Relaxed structures: P4/nmm PbClF(001) on P4/nmm ThOTe(001)

1 cell of PbClF(001) on 1 of ThOTe(001), with [010] along [100]; the film is strained by +1.1% and +1.1% in the plane and −1.2% along its normal. The learned potential PET-MAD placed the film on the substrate, for up to three pairs of terminations. DFT then relaxed up to 6 Å on each side of the interface, with the rest of the substrate held and the rest of the film rigid, and the same atoms of each slab alone.

The interface (6 Cl, 6 F, 6 O, 6 Pb, 6 Te and 6 Th atoms), relaxed in r2SCAN+rVV10:
36
Lattice="4.1307 0 0 0 4.1307 0 0 0 56" pbc="T T F"
Te 2.063 0 6.767
Th 4.127 2.065 8.318
O 2.065 2.066 9.56
O 0 4.13 9.559
Th 2.063 0.001 10.828
Te 0 2.065 12.296
Te 2.065 0 14.423
Th 0 2.065 15.912
O 0 0 17.193
O 2.065 2.065 17.193
Th 2.065 0 18.474
Te 0 2.065 19.962
Te 2.065 0 22.09
Th 4.13 2.065 23.571
O 4.13 0 24.846
O 2.064 2.065 24.846
Th 2.064 0 26.117
Te 4.128 2.065 27.617
Cl 2.056 0.001 29.926
Pb 4.116 2.066 31.017
F 4.116 0.001 32.467
F 2.052 2.066 32.466
Pb 2.051 0.001 33.922
Cl 4.117 2.066 34.946
Cl 2.051 0 37.075
Pb 4.116 2.065 38.104
F 4.117 0.001 39.567
F 2.051 2.065 39.564
Pb 2.051 0 41.027
Cl 4.117 2.066 42.056
Cl 2.051 0 44.184
Pb 4.116 2.066 45.233
F 4.121 0.004 46.697
F 2.053 2.071 46.694
Pb 2.04 4.12 48.17
Cl 4.122 2.075 49.229

The strained slab of P4/nmm PbClF(001) alone (6 Cl, 6 F and 6 Pb atoms), relaxed in r2SCAN+rVV10:
18
Lattice="4.1307 0 0 0 4.1307 0 0 0 33.6" pbc="T T F"
Cl 2.054 0.003 7.177
Pb 4.111 2.055 8.231
F 4.114 0 9.69
F 2.05 2.062 9.685
Pb 2.049 4.128 11.145
Cl 4.114 2.064 12.18
Cl 2.048 4.129 14.308
Pb 4.113 2.064 15.337
F 2.048 2.063 16.798
F 4.114 4.13 16.801
Pb 2.049 4.13 18.261
Cl 4.114 2.064 19.289
Cl 2.048 4.129 21.417
Pb 4.113 2.064 22.467
F 4.118 0.002 23.931
F 2.05 2.069 23.928
Pb 2.037 4.118 25.404
Cl 4.119 2.074 26.463
